Relaxed crystal structures

La2Ti2O7 (P21), relaxed in HSE06:
{"group": "P2_1", "cell": {"a": 7.737, "b": 5.552, "c": 13.111, "beta": 98.5}, "sites": [["La", "2a", 0.1474, 0, 0.0788], ["La", "2a", 0.2271, 0.5954, 0.4041], ["La", "2a", 0.2793, 0.1014, 0.6149], ["La", "2a", 0.3504, 0.5492, 0.8863], ["Ti", "2a", 0.0318, 0.5891, 0.6192], ["Ti", "2a", 0.0761, 0.0572, 0.8214], ["Ti", "2a", 0.4166, 0.5516, 0.1749], ["Ti", "2a", 0.4728, 0.0905, 0.3791], ["O", "2a", 0.0351, 0.3383, 0.5177], ["O", "2a", 0.0284, 0.9003, 0.6855], ["O", "2a", 0.0846, 0.7972, 0.906], ["O", "2a", 0.1043, 0.3908, 0.7248], ["O", "2a", 0.1232, 0.2759, 0.9286], ["O", "2a", 0.1739, 0.6391, 0.1951], ["O", "2a", 0.2234, 0.0535, 0.3929], ["O", "2a", 0.2731, 0.669, 0.5927], ["O", "2a", 0.3272, 0.0222, 0.8071], ["O", "2a", 0.3822, 0.2788, 0.1069], ["O", "2a", 0.4052, 0.7639, 0.0621], ["O", "2a", 0.4373, 0.4053, 0.3164], ["O", "2a", 0.4745, 0.3375, 0.5199], ["O", "2a", 0.4924, 0.8971, 0.2722]]}

Sc2Ti2O7 (Fd-3m), relaxed in HSE06:
{"group": "Fd-3m", "origin": 2, "cell": {"a": 9.776}, "sites": [["Sc", "16d", 0.5, 0.5, 0.5], ["Ti", "16c", 0, 0, 0], ["O", "48f", 0.3367, 0.125, 0.125], ["O", "8b", 0.375, 0.375, 0.375]]}

SrTi2Nb2O6 (P4/mmm), relaxed in HSE06:
{"group": "P4/mmm", "cell": {"a": 4.055, "c": 8.068}, "sites": [["Sr", "1a", 0, 0, 0], ["Ti", "2h", 0.5, 0.5, 0.2362], ["Nb", "2e", 0, 0.5, 0.5], ["O", "1b", 0, 0, 0.5], ["O", "1c", 0.5, 0.5, 0], ["O", "4i", 0, 0.5, 0.2379]]}
